Relaxed point defects in Ta5Mo4Fe (P4/mmm)

Each is one defect in a periodic cell, named by the atoms that it adds and removes. Nearby atoms may have rearranged, and its site needn't be the most stable one. Unless it was free, the lattice is the bulk crystal's, which may come from another functional.

Cu in place of one Ta atom (CuFe16Mo64Ta79, net moment 2.4 μB), relaxed in r2SCAN:
160
Lattice="6.3975 6.3975 0 6.3975 -6.3975 0 0 0 -31.739" pbc="T T T"
Ta 6.397 -3.2 -31.727
Ta 0 0 -31.726
Ta 3.197 0 -31.727
Ta 6.397 0 -31.728
Ta 9.598 0 -31.727
Ta 6.397 3.2 -31.727
Mo 4.798 -4.798 -30.105
Mo 1.599 -1.599 -30.105
Mo 4.797 -1.6 -30.116
Mo 7.998 -1.6 -30.116
Mo 1.599 1.599 -30.105
Mo 4.797 1.6 -30.116
Mo 7.998 1.6 -30.116
Mo 4.798 4.798 -30.105
Ta 3.199 -3.199 -28.512
Ta 6.397 -3.208 -28.486
Ta 0 0 -28.484
Ta 3.19 0 -28.486
Ta 6.397 0 -28.492
Ta 9.605 0 -28.486
Ta 3.199 3.199 -28.512
Ta 6.397 3.208 -28.486
Mo 4.815 -4.815 -26.861
Mo 1.583 -1.583 -26.861
Mo 4.792 -1.605 -26.882
Mo 8.003 -1.605 -26.882
Mo 1.583 1.583 -26.861
Mo 4.792 1.605 -26.882
Mo 8.003 1.605 -26.882
Mo 4.815 4.815 -26.861
Ta 3.199 -3.199 -25.331
Ta 6.397 -3.231 -25.308
Cu 0 0 -25.253
Ta 3.167 0 -25.308
Ta 6.397 0 -25.309
Ta 9.628 0 -25.308
Ta 3.199 3.199 -25.331
Ta 6.397 3.231 -25.308
Fe 4.798 -4.798 -23.812
Fe 1.6 -1.6 -23.812
Fe 4.794 -1.604 -23.814
Fe 8.001 -1.604 -23.814
Fe 1.6 1.6 -23.812
Fe 4.794 1.604 -23.814
Fe 8.001 1.604 -23.814
Fe 4.798 4.798 -23.812
Ta 0 0 -22.389
Ta 3.199 -3.199 -22.299
Ta 6.397 -3.198 -22.308
Ta 3.2 0 -22.308
Ta 6.397 0 -22.302
Ta 9.595 0 -22.308
Ta 3.199 3.199 -22.299
Ta 6.397 3.198 -22.308
Mo 4.802 -4.802 -20.743
Mo 1.596 -1.596 -20.743
Mo 4.798 -1.6 -20.729
Mo 7.997 -1.6 -20.729
Mo 1.596 1.596 -20.743
Mo 4.798 1.6 -20.729
Mo 7.997 1.6 -20.729
Mo 4.802 4.802 -20.743
Ta 3.199 -3.199 -19.109
Ta 6.397 -3.201 -19.116
Ta 0 0 -19.132
Ta 3.197 0 -19.116
Ta 6.397 0 -19.112
Ta 9.598 0 -19.116
Ta 3.199 3.199 -19.109
Ta 6.397 3.201 -19.116
Mo 4.799 -4.799 -17.495
Mo 1.598 -1.598 -17.495
Mo 4.798 -1.6 -17.49
Mo 7.997 -1.6 -17.49
Mo 1.598 1.598 -17.495
Mo 4.798 1.6 -17.49
Mo 7.997 1.6 -17.49
Mo 4.799 4.799 -17.495
Ta 3.199 -3.199 -15.874
Ta 6.397 -3.2 -15.877
Ta 0 0 -15.882
Ta 3.198 0 -15.877
Ta 6.397 0 -15.876
Ta 9.597 0 -15.877
Ta 3.199 3.199 -15.874
Ta 6.397 3.2 -15.877
Mo 4.798 -4.798 -14.261
Mo 1.599 -1.599 -14.261
Mo 4.798 -1.599 -14.26
Mo 7.997 -1.599 -14.26
Mo 1.599 1.599 -14.261
Mo 4.798 1.599 -14.26
Mo 7.997 1.599 -14.26
Mo 4.798 4.798 -14.261
Ta 3.199 -3.199 -12.636
Ta 6.397 -3.199 -12.637
Ta 0 0 -12.639
Ta 3.198 0 -12.637
Ta 6.397 0 -12.637
Ta 9.597 0 -12.637
Ta 3.199 3.199 -12.636
Ta 6.397 3.199 -12.637
Mo 4.798 -4.798 -11.018
Mo 1.599 -1.599 -11.018
Mo 4.798 -1.599 -11.018
Mo 7.997 -1.599 -11.018
Mo 1.599 1.599 -11.018
Mo 4.798 1.599 -11.018
Mo 7.997 1.599 -11.018
Mo 4.798 4.798 -11.018
Ta 3.199 -3.199 -9.44
Ta 6.397 -3.199 -9.44
Ta 0 0 -9.441
Ta 3.199 0 -9.44
Ta 6.397 0 -9.438
Ta 9.596 0 -9.44
Ta 3.199 3.199 -9.44
Ta 6.397 3.199 -9.44
Fe 4.799 -4.799 -7.934
Fe 1.599 -1.599 -7.934
Fe 4.798 -1.6 -7.933
Fe 7.997 -1.6 -7.933
Fe 1.599 1.599 -7.934
Fe 4.798 1.6 -7.933
Fe 7.997 1.6 -7.933
Fe 4.799 4.799 -7.934
Ta 3.199 -3.199 -6.427
Ta 6.397 -3.199 -6.426
Ta 0 0 -6.425
Ta 3.199 0 -6.426
Ta 6.397 0 -6.425
Ta 9.596 0 -6.426
Ta 3.199 3.199 -6.427
Ta 6.397 3.199 -6.426
Mo 4.798 -4.798 -4.848
Mo 1.599 -1.599 -4.848
Mo 4.798 -1.599 -4.848
Mo 7.997 -1.599 -4.848
Mo 1.599 1.599 -4.848
Mo 4.798 1.599 -4.848
Mo 7.997 1.599 -4.848
Mo 4.798 4.798 -4.848
Ta 3.199 -3.199 -3.232
Ta 6.397 -3.2 -3.23
Ta 0 0 -3.225
Ta 3.198 0 -3.23
Ta 6.397 0 -3.227
Ta 9.597 0 -3.23
Ta 3.199 3.199 -3.232
Ta 6.397 3.2 -3.23
Mo 4.798 -4.798 -1.604
Mo 1.599 -1.599 -1.604
Mo 4.798 -1.6 -1.607
Mo 7.997 -1.6 -1.607
Mo 1.599 1.599 -1.604
Mo 4.798 1.6 -1.607
Mo 7.997 1.6 -1.607
Mo 4.798 4.798 -1.604
Ta 3.199 -3.199 0.002
Ta 3.199 3.199 0.002

Cu in place of one Mo atom (CuFe16Mo63Ta80, net moment 0.3 μB), relaxed in r2SCAN:
160
Lattice="6.3975 6.3975 0 6.3975 -6.3975 0 0 0 -31.739" pbc="T T T"
Ta 3.205 -3.193 -31.731
Ta 6.392 -0.006 -31.731
Ta 9.602 -0.006 -31.731
Ta 6.392 3.205 -31.731
Mo 4.824 -4.798 -30.124
Mo 1.599 -1.574 -30.124
Mo 4.798 -1.599 -30.123
Mo 7.997 -1.625 -30.124
Cu 1.599 1.599 -30.122
Mo 4.772 1.599 -30.124
Mo 7.997 1.599 -30.126
Mo 4.798 4.798 -30.123
Ta 3.204 -3.194 -28.509
Ta 6.394 -3.195 -28.5
Ta 3.202 -0.004 -28.5
Ta 6.393 -0.005 -28.509
Ta 9.601 -0.005 -28.509
Ta 3.202 3.202 -28.5
Ta 6.393 3.204 -28.509
Ta 6.394 6.394 -28.5
Mo 4.803 -4.798 -26.896
Mo 1.599 -1.594 -26.896
Mo 4.798 -1.599 -26.88
Mo 7.997 -1.605 -26.896
Mo 1.599 1.599 -26.922
Mo 4.793 1.599 -26.896
Mo 7.997 1.599 -26.896
Mo 4.798 4.798 -26.88
Ta 6.398 -3.199 -25.327
Ta 0.001 0.001 -25.327
Ta 3.198 0.001 -25.327
Ta 6.4 0.002 -25.313
Ta 9.594 0.002 -25.313
Ta 3.198 3.198 -25.327
Ta 6.4 3.197 -25.313
Ta 9.594 3.197 -25.313
Fe 4.798 -4.798 -23.812
Fe 1.599 -1.599 -23.812
Fe 4.798 -1.599 -23.808
Fe 7.997 -1.6 -23.812
Fe 1.599 1.599 -23.82
Fe 4.798 1.599 -23.812
Fe 7.997 1.599 -23.809
Fe 4.798 4.798 -23.808
Ta 3.199 -3.198 -22.304
Ta 6.397 -3.199 -22.309
Ta 0 0 -22.309
Ta 3.199 0 -22.309
Ta 6.397 -0.001 -22.304
Ta 9.597 -0.001 -22.304
Ta 3.199 3.199 -22.309
Ta 6.397 3.199 -22.304
Mo 4.799 -4.798 -20.728
Mo 1.599 -1.599 -20.728
Mo 4.798 -1.599 -20.727
Mo 7.997 -1.6 -20.728
Mo 1.599 1.599 -20.73
Mo 4.798 1.599 -20.728
Mo 7.997 1.599 -20.727
Mo 4.798 4.798 -20.727
Ta 3.199 -3.199 -19.109
Ta 6.398 -3.199 -19.111
Ta 0 0 -19.111
Ta 3.198 0 -19.111
Ta 6.398 0 -19.109
Ta 9.596 0 -19.109
Ta 3.198 3.198 -19.111
Ta 6.398 3.199 -19.109
Mo 4.798 -4.798 -17.487
Mo 1.599 -1.6 -17.487
Mo 4.798 -1.599 -17.486
Mo 7.997 -1.599 -17.487
Mo 1.599 1.599 -17.487
Mo 4.799 1.599 -17.487
Mo 7.997 1.599 -17.487
Mo 4.798 4.798 -17.486
Ta 3.199 -3.199 -15.871
Ta 6.397 -3.199 -15.871
Ta 0 0 -15.871
Ta 3.199 0 -15.871
Ta 6.398 0 -15.871
Ta 9.596 0 -15.871
Ta 3.199 3.199 -15.871
Ta 6.398 3.199 -15.871
Mo 4.798 -4.798 -14.256
Mo 1.599 -1.599 -14.256
Mo 4.798 -1.599 -14.255
Mo 7.997 -1.6 -14.256
Mo 1.599 1.599 -14.256
Mo 4.798 1.599 -14.256
Mo 7.997 1.599 -14.255
Mo 4.798 4.798 -14.255
Ta 3.199 -3.199 -12.633
Ta 6.397 -3.199 -12.632
Ta 0 0 -12.632
Ta 3.199 0 -12.632
Ta 6.398 0 -12.633
Ta 9.596 0 -12.633
Ta 3.199 3.199 -12.632
Ta 6.398 3.199 -12.633
Mo 4.797 -4.798 -11.014
Mo 1.599 -1.6 -11.014
Mo 4.798 -1.599 -11.015
Mo 7.997 -1.599 -11.014
Mo 1.599 1.599 -11.015
Mo 4.799 1.599 -11.014
Mo 7.997 1.599 -11.014
Mo 4.798 4.798 -11.015
Ta 3.199 -3.199 -9.437
Ta 6.397 -3.199 -9.436
Ta 0 0 -9.436
Ta 3.199 0 -9.436
Ta 6.398 0 -9.437
Ta 9.596 0 -9.437
Ta 3.199 3.199 -9.436
Ta 6.398 3.199 -9.437
Fe 4.8 -4.798 -7.93
Fe 1.599 -1.598 -7.93
Fe 4.798 -1.599 -7.931
Fe 7.997 -1.601 -7.93
Fe 1.599 1.599 -7.929
Fe 4.797 1.599 -7.93
Fe 7.997 1.599 -7.929
Fe 4.798 4.798 -7.931
Ta 3.2 -3.198 -6.426
Ta 6.399 -3.2 -6.423
Ta 0.001 0.001 -6.423
Ta 3.197 0.001 -6.423
Ta 6.397 -0.001 -6.426
Ta 9.597 -0.001 -6.426
Ta 3.197 3.197 -6.423
Ta 6.397 3.2 -6.426
Mo 4.799 -4.798 -4.845
Mo 1.599 -1.599 -4.845
Mo 4.798 -1.599 -4.85
Mo 7.997 -1.6 -4.845
Mo 1.599 1.599 -4.843
Mo 4.798 1.599 -4.845
Mo 7.997 1.599 -4.846
Mo 4.798 4.798 -4.85
Ta 3.199 -3.199 -3.231
Ta 6.398 -3.2 -3.219
Ta 0.001 0.001 -3.219
Ta 3.198 0.001 -3.219
Ta 6.398 0 -3.231
Ta 9.596 0 -3.231
Ta 3.198 3.198 -3.219
Ta 6.398 3.199 -3.231
Mo 4.805 -4.798 -1.603
Mo 1.599 -1.593 -1.603
Mo 4.798 -1.599 -1.616
Mo 7.997 -1.606 -1.603
Mo 1.599 1.599 -1.588
Mo 4.791 1.599 -1.603
Mo 7.997 1.599 -1.606
Mo 4.798 4.798 -1.616
Ta 6.395 -3.196 0.003
Ta 3.201 -0.002 0.003
Ta 3.201 3.201 0.003
Ta 6.395 6.395 0.003

Cu in place of one Fe atom (CuFe15Mo64Ta80, net moment 1.5 μB), relaxed in r2SCAN:
160
Lattice="6.3975 6.3975 0 6.3975 -6.3975 0 0 0 -31.739" pbc="T T T"
Ta 6.398 -3.199 -31.735
Ta 0 0 -31.735
Ta 3.198 0 -31.735
Ta 3.198 3.198 -31.735
Mo 4.799 -4.798 -30.122
Mo 1.599 -1.598 -30.122
Mo 4.798 -1.599 -30.126
Mo 7.997 -1.6 -30.122
Mo 1.599 1.599 -30.116
Mo 4.797 1.599 -30.122
Mo 7.997 1.599 -30.126
Mo 4.798 4.798 -30.126
Ta 3.198 -3.199 -28.503
Ta 6.398 -3.2 -28.496
Ta 0.001 0.001 -28.496
Ta 3.198 0.001 -28.496
Ta 6.398 0.001 -28.503
Ta 9.596 0.001 -28.503
Ta 3.198 3.198 -28.496
Ta 6.398 3.198 -28.503
Mo 4.798 -4.798 -26.882
Mo 1.599 -1.6 -26.882
Mo 4.798 -1.599 -26.892
Mo 7.997 -1.599 -26.882
Mo 1.599 1.599 -26.858
Mo 4.798 1.599 -26.882
Mo 7.997 1.599 -26.887
Mo 4.798 4.798 -26.892
Ta 6.381 -3.183 -25.31
Ta 3.215 -0.016 -25.31
Ta 6.401 0.003 -25.31
Ta 9.593 0.003 -25.31
Ta 3.215 3.215 -25.31
Ta 6.401 3.196 -25.31
Ta 9.593 3.196 -25.31
Ta 6.381 6.381 -25.31
Fe 4.798 -1.599 -23.804
Fe 7.997 -1.59 -23.804
Cu 1.599 1.599 -23.804
Fe 4.807 1.599 -23.804
Fe 7.997 1.599 -23.804
Fe 11.186 1.599 -23.804
Fe 4.798 4.798 -23.804
Fe 7.997 4.789 -23.804
Ta 6.381 -3.183 -22.299
Ta 3.215 -0.016 -22.299
Ta 6.401 0.003 -22.299
Ta 9.593 0.003 -22.299
Ta 3.215 3.215 -22.299
Ta 6.401 3.196 -22.299
Ta 9.593 3.196 -22.299
Ta 6.381 6.381 -22.299
Mo 1.599 1.599 -20.75
Mo 4.798 -4.798 -20.727
Mo 1.599 -1.6 -20.727
Mo 4.798 -1.599 -20.716
Mo 7.997 -1.599 -20.727
Mo 4.798 1.599 -20.727
Mo 7.997 1.599 -20.721
Mo 4.798 4.798 -20.716
Ta 3.198 -3.199 -19.105
Ta 6.398 -3.2 -19.113
Ta 0.001 0.001 -19.113
Ta 3.198 0.001 -19.113
Ta 6.398 0.001 -19.105
Ta 9.596 0.001 -19.105
Ta 3.198 3.198 -19.113
Ta 6.398 3.198 -19.105
Mo 4.799 -4.798 -17.486
Mo 1.599 -1.598 -17.486
Mo 4.798 -1.599 -17.482
Mo 7.997 -1.6 -17.486
Mo 1.599 1.599 -17.493
Mo 4.797 1.599 -17.486
Mo 7.997 1.599 -17.483
Mo 4.798 4.798 -17.482
Ta 3.199 -3.198 -15.87
Ta 6.398 -3.199 -15.873
Ta 0 0 -15.873
Ta 3.198 0 -15.873
Ta 6.397 0 -15.87
Ta 9.597 0 -15.87
Ta 3.198 3.198 -15.873
Ta 6.397 3.199 -15.87
Mo 4.799 -4.798 -14.256
Mo 1.599 -1.599 -14.256
Mo 4.798 -1.599 -14.255
Mo 7.997 -1.6 -14.256
Mo 1.599 1.599 -14.258
Mo 4.798 1.599 -14.256
Mo 7.997 1.599 -14.256
Mo 4.798 4.798 -14.255
Ta 3.199 -3.199 -12.634
Ta 6.398 -3.199 -12.635
Ta 0 0 -12.635
Ta 3.199 0 -12.635
Ta 6.397 0 -12.634
Ta 9.596 0 -12.634
Ta 3.199 3.199 -12.635
Ta 6.397 3.199 -12.634
Mo 4.798 -4.798 -11.017
Mo 1.599 -1.6 -11.017
Mo 4.798 -1.599 -11.016
Mo 7.997 -1.599 -11.017
Mo 1.599 1.599 -11.017
Mo 4.798 1.599 -11.017
Mo 7.997 1.599 -11.017
Mo 4.798 4.798 -11.016
Ta 3.199 -3.199 -9.44
Ta 6.398 -3.199 -9.44
Ta 0 0 -9.44
Ta 3.199 0 -9.44
Ta 6.398 0 -9.44
Ta 9.596 0 -9.44
Ta 3.199 3.199 -9.44
Ta 6.398 3.199 -9.44
Fe 4.798 -4.798 -7.935
Fe 1.599 -1.6 -7.935
Fe 4.798 -1.599 -7.935
Fe 7.997 -1.599 -7.935
Fe 1.599 1.599 -7.935
Fe 4.799 1.599 -7.935
Fe 7.997 1.599 -7.935
Fe 4.798 4.798 -7.935
Ta 3.199 -3.199 -6.43
Ta 6.398 -3.199 -6.43
Ta 0 0 -6.43
Ta 3.199 0 -6.43
Ta 6.398 0 -6.43
Ta 9.596 0 -6.43
Ta 3.199 3.199 -6.43
Ta 6.398 3.199 -6.43
Mo 4.798 -4.798 -4.852
Mo 1.599 -1.6 -4.852
Mo 4.798 -1.599 -4.854
Mo 7.997 -1.599 -4.852
Mo 1.599 1.599 -4.852
Mo 4.798 1.599 -4.852
Mo 7.997 1.599 -4.853
Mo 4.798 4.798 -4.854
Ta 3.199 -3.199 -3.236
Ta 6.398 -3.199 -3.235
Ta 0 0 -3.235
Ta 3.199 0 -3.235
Ta 6.397 0 -3.236
Ta 9.596 0 -3.236
Ta 3.199 3.199 -3.235
Ta 6.397 3.199 -3.236
Mo 4.799 -4.798 -1.613
Mo 1.599 -1.599 -1.613
Mo 4.798 -1.599 -1.614
Mo 7.997 -1.6 -1.613
Mo 1.599 1.599 -1.611
Mo 4.798 1.599 -1.613
Mo 7.997 1.599 -1.613
Mo 4.798 4.798 -1.614
Ta 3.199 -3.198 0
Ta 6.397 0 0
Ta 9.597 0 0
Ta 6.397 3.199 0

Ca in place of one Ta atom (CaFe16Mo64Ta79, net moment 0.4 μB), relaxed in r2SCAN:
160
Lattice="6.3975 6.3975 0 6.3975 -6.3975 0 0 0 -31.739" pbc="T T T"
Mo 4.799 -4.799 -30.141
Mo 1.599 -1.599 -30.141
Mo 4.799 -1.598 -30.141
Mo 7.996 -1.598 -30.141
Mo 1.599 1.599 -30.141
Mo 4.799 1.598 -30.141
Mo 7.996 1.598 -30.141
Mo 4.799 4.799 -30.141
Ta 3.199 -3.199 -28.526
Ta 6.397 -3.199 -28.519
Ta 0 0 -28.52
Ta 3.199 0 -28.519
Ta 6.397 0 -28.519
Ta 9.596 0 -28.519
Ta 3.199 3.199 -28.526
Ta 6.397 3.199 -28.519
Mo 4.773 -4.773 -26.926
Mo 1.625 -1.625 -26.926
Mo 4.804 -1.593 -26.9
Mo 7.99 -1.593 -26.9
Mo 1.625 1.625 -26.926
Mo 4.804 1.593 -26.9
Mo 7.99 1.593 -26.9
Mo 4.773 4.773 -26.926
Ta 3.199 -3.199 -25.327
Ta 6.397 -3.177 -25.318
Ta 3.221 0 -25.318
Ta 6.397 0 -25.309
Ta 9.574 0 -25.318
Ta 3.199 3.199 -25.327
Ta 6.397 3.177 -25.318
Ca 0 0 -25.181
Fe 4.697 -4.697 -23.751
Fe 1.7 -1.7 -23.751
Fe 4.807 -1.591 -23.802
Fe 7.988 -1.591 -23.802
Fe 4.807 1.591 -23.802
Fe 7.988 1.591 -23.802
Fe 1.7 1.7 -23.751
Fe 4.697 4.697 -23.751
Ta 3.199 -3.199 -22.292
Ta 6.397 -3.198 -22.297
Ta 3.199 0 -22.297
Ta 6.397 0 -22.296
Ta 9.596 0 -22.297
Ta 3.199 3.199 -22.292
Ta 6.397 3.198 -22.297
Ta 0 0 -22.226
Mo 4.799 -4.799 -20.696
Mo 1.598 -1.598 -20.696
Mo 4.8 -1.597 -20.713
Mo 7.995 -1.597 -20.713
Mo 1.598 1.598 -20.696
Mo 4.8 1.597 -20.713
Mo 7.995 1.597 -20.713
Mo 4.799 4.799 -20.696
Ta 3.199 -3.199 -19.095
Ta 6.397 -3.196 -19.092
Ta 0 0 -19.08
Ta 3.202 0 -19.092
Ta 6.397 0 -19.097
Ta 9.593 0 -19.092
Ta 3.199 3.199 -19.095
Ta 6.397 3.196 -19.092
Mo 4.797 -4.797 -17.468
Mo 1.6 -1.6 -17.468
Mo 4.798 -1.599 -17.474
Mo 7.997 -1.599 -17.474
Mo 1.6 1.6 -17.468
Mo 4.798 1.599 -17.474
Mo 7.997 1.599 -17.474
Mo 4.797 4.797 -17.468
Ta 3.199 -3.199 -15.862
Ta 6.397 -3.198 -15.86
Ta 0 0 -15.855
Ta 3.2 0 -15.86
Ta 6.397 0 -15.862
Ta 9.595 0 -15.86
Ta 3.199 3.199 -15.862
Ta 6.397 3.198 -15.86
Mo 4.798 -4.798 -14.248
Mo 1.599 -1.599 -14.248
Mo 4.798 -1.599 -14.249
Mo 7.997 -1.599 -14.249
Mo 1.599 1.599 -14.248
Mo 4.798 1.599 -14.249
Mo 7.997 1.599 -14.249
Mo 4.798 4.798 -14.248
Ta 3.199 -3.199 -12.629
Ta 6.397 -3.198 -12.629
Ta 0 0 -12.626
Ta 3.199 0 -12.629
Ta 6.397 0 -12.629
Ta 9.596 0 -12.629
Ta 3.199 3.199 -12.629
Ta 6.397 3.198 -12.629
Mo 4.798 -4.798 -11.014
Mo 1.599 -1.599 -11.014
Mo 4.798 -1.599 -11.014
Mo 7.997 -1.599 -11.014
Mo 1.599 1.599 -11.014
Mo 4.798 1.599 -11.014
Mo 7.997 1.599 -11.014
Mo 4.798 4.798 -11.014
Ta 3.199 -3.199 -9.44
Ta 6.397 -3.199 -9.44
Ta 0 0 -9.44
Ta 3.199 0 -9.44
Ta 6.397 0 -9.439
Ta 9.596 0 -9.44
Ta 3.199 3.199 -9.44
Ta 6.397 3.199 -9.44
Fe 4.799 -4.799 -7.937
Fe 1.599 -1.599 -7.937
Fe 4.798 -1.599 -7.938
Fe 7.997 -1.599 -7.938
Fe 1.599 1.599 -7.937
Fe 4.798 1.599 -7.938
Fe 7.997 1.599 -7.938
Fe 4.799 4.799 -7.937
Ta 3.199 -3.199 -6.437
Ta 6.397 -3.199 -6.435
Ta 0 0 -6.435
Ta 3.198 0 -6.435
Ta 6.397 0 -6.433
Ta 9.597 0 -6.435
Ta 3.199 3.199 -6.437
Ta 6.397 3.199 -6.435
Mo 4.798 -4.798 -4.86
Mo 1.599 -1.599 -4.86
Mo 4.798 -1.599 -4.861
Mo 7.997 -1.599 -4.861
Mo 1.599 1.599 -4.86
Mo 4.798 1.599 -4.861
Mo 7.997 1.599 -4.861
Mo 4.798 4.798 -4.86
Ta 3.199 -3.199 -3.25
Ta 3.199 3.199 -3.25
Ta 6.397 -3.199 -3.246
Ta 0 0 -3.245
Ta 3.199 0 -3.246
Ta 6.397 0 -3.245
Ta 9.596 0 -3.246
Ta 6.397 3.199 -3.246
Mo 4.799 -4.799 -1.625
Mo 1.599 -1.599 -1.625
Mo 4.798 -1.6 -1.627
Mo 7.997 -1.6 -1.627
Mo 1.599 1.599 -1.625
Mo 4.798 1.6 -1.627
Mo 7.997 1.6 -1.627
Mo 4.799 4.799 -1.625
Ta 3.199 -3.199 -0.021
Ta 6.397 -3.198 -0.015
Ta 0 0 -0.009
Ta 3.199 0 -0.015
Ta 6.397 0 -0.013
Ta 9.596 0 -0.015
Ta 3.199 3.199 -0.021
Ta 6.397 3.198 -0.015

Ca in place of one Mo atom (CaFe16Mo63Ta80, net moment 0.3 μB), relaxed in r2SCAN:
160
Lattice="6.3975 6.3975 0 6.3975 -6.3975 0 0 0 -31.739" pbc="T T T"
Mo 4.798 -1.599 -30.149
Mo 7.997 -1.597 -30.145
Mo 1.599 1.599 -30.132
Mo 4.8 1.599 -30.145
Mo 7.997 1.599 -30.139
Mo 11.193 1.599 -30.145
Mo 4.798 4.798 -30.149
Mo 7.997 4.796 -30.145
Ta 6.347 -3.148 -28.557
Ta 3.249 -0.05 -28.557
Ta 3.249 3.249 -28.557
Ta 6.347 6.347 -28.557
Ta 6.407 0.009 -28.511
Ta 9.587 0.009 -28.511
Ta 6.407 3.19 -28.511
Ta 9.587 3.19 -28.511
Mo 4.811 -4.798 -26.883
Mo 1.599 -1.587 -26.883
Mo 4.798 -1.599 -26.889
Mo 7.997 -1.612 -26.883
Ca 1.599 1.599 -26.903
Mo 4.785 1.599 -26.883
Mo 7.997 1.599 -26.892
Mo 4.798 4.798 -26.889
Ta 6.408 0.011 -25.306
Ta 9.585 0.011 -25.306
Ta 6.408 3.188 -25.306
Ta 9.585 3.188 -25.306
Ta 6.34 -3.141 -25.248
Ta 3.256 -0.058 -25.248
Ta 3.256 3.256 -25.248
Ta 6.34 6.34 -25.248
Fe 4.798 -1.599 -23.787
Fe 7.997 -1.582 -23.78
Fe 1.599 1.599 -23.798
Fe 4.815 1.599 -23.78
Fe 7.997 1.599 -23.796
Fe 11.178 1.599 -23.78
Fe 4.798 4.798 -23.787
Fe 7.997 4.781 -23.78
Ta 6.402 -3.203 -22.266
Ta 0.004 0.004 -22.266
Ta 3.195 0.004 -22.266
Ta 6.399 0.001 -22.288
Ta 9.595 0.001 -22.288
Ta 3.195 3.195 -22.266
Ta 6.399 3.197 -22.288
Ta 9.595 3.197 -22.288
Mo 4.798 -1.599 -20.708
Mo 7.997 -1.597 -20.703
Mo 1.599 1.599 -20.703
Mo 4.801 1.599 -20.703
Mo 7.997 1.599 -20.709
Mo 11.193 1.599 -20.703
Mo 4.798 4.798 -20.708
Mo 7.997 4.796 -20.703
Ta 3.198 -3.199 -19.094
Ta 6.396 -3.197 -19.089
Ta 3.2 -0.001 -19.089
Ta 6.398 0 -19.094
Ta 9.596 0 -19.094
Ta 3.2 3.2 -19.089
Ta 6.398 3.198 -19.094
Ta 6.396 6.396 -19.089
Mo 4.798 -4.798 -17.472
Mo 1.599 -1.6 -17.472
Mo 4.798 -1.599 -17.472
Mo 7.997 -1.599 -17.472
Mo 1.599 1.599 -17.468
Mo 4.799 1.599 -17.472
Mo 7.997 1.599 -17.475
Mo 4.798 4.798 -17.472
Ta 3.198 -3.199 -15.861
Ta 6.398 -3.199 -15.861
Ta 0 0 -15.861
Ta 3.199 0 -15.861
Ta 6.398 0 -15.861
Ta 9.596 0 -15.861
Ta 3.199 3.199 -15.861
Ta 6.398 3.198 -15.861
Mo 4.797 -4.798 -14.25
Mo 1.599 -1.6 -14.25
Mo 4.798 -1.599 -14.248
Mo 7.997 -1.598 -14.25
Mo 1.599 1.599 -14.248
Mo 4.799 1.599 -14.25
Mo 7.997 1.599 -14.249
Mo 4.798 4.798 -14.248
Ta 3.199 -3.199 -12.63
Ta 6.397 -3.199 -12.63
Ta 0 0 -12.63
Ta 3.199 0 -12.63
Ta 6.398 0 -12.63
Ta 9.596 0 -12.63
Ta 3.199 3.199 -12.63
Ta 6.398 3.199 -12.63
Mo 4.799 -4.798 -11.016
Mo 1.599 -1.599 -11.016
Mo 4.798 -1.599 -11.016
Mo 7.997 -1.6 -11.016
Mo 1.599 1.599 -11.016
Mo 4.798 1.599 -11.016
Mo 7.997 1.599 -11.016
Mo 4.798 4.798 -11.016
Ta 3.199 -3.199 -9.443
Ta 6.397 -3.198 -9.442
Ta 0 0 -9.442
Ta 3.199 0 -9.442
Ta 6.397 0 -9.443
Ta 9.596 0 -9.443
Ta 3.199 3.199 -9.442
Ta 6.397 3.199 -9.443
Fe 4.797 -4.798 -7.941
Fe 1.599 -1.601 -7.941
Fe 4.798 -1.599 -7.943
Fe 7.997 -1.598 -7.941
Fe 1.599 1.599 -7.94
Fe 4.799 1.599 -7.941
Fe 7.997 1.599 -7.942
Fe 4.798 4.798 -7.943
Ta 3.198 -3.199 -6.44
Ta 6.397 -3.198 -6.437
Ta 0 0 -6.437
Ta 3.199 0 -6.437
Ta 6.398 0 -6.44
Ta 9.596 0 -6.44
Ta 3.199 3.199 -6.437
Ta 6.398 3.198 -6.44
Mo 4.799 -4.798 -4.865
Mo 1.599 -1.598 -4.865
Mo 4.798 -1.599 -4.868
Mo 7.997 -1.601 -4.865
Mo 1.599 1.599 -4.863
Mo 4.797 1.599 -4.865
Mo 7.997 1.599 -4.865
Mo 4.798 4.798 -4.868
Ta 3.199 -3.199 -3.253
Ta 6.397 0 -3.253
Ta 9.596 0 -3.253
Ta 6.397 3.199 -3.253
Ta 6.398 -3.199 -3.249
Ta 0 0 -3.249
Ta 3.199 0 -3.249
Ta 3.199 3.199 -3.249
Mo 4.798 -1.599 -1.637
Mo 7.997 -1.597 -1.633
Mo 1.599 1.599 -1.621
Mo 4.8 1.599 -1.633
Mo 7.997 1.599 -1.632
Mo 11.194 1.599 -1.633
Mo 4.798 4.798 -1.637
Mo 7.997 4.796 -1.633
Ta 6.398 -3.199 -0.02
Ta 0.001 0.001 -0.02
Ta 3.198 0.001 -0.02
Ta 6.401 0.004 -0.018
Ta 9.592 0.004 -0.018
Ta 3.198 3.198 -0.02
Ta 6.401 3.195 -0.018
Ta 9.592 3.195 -0.018
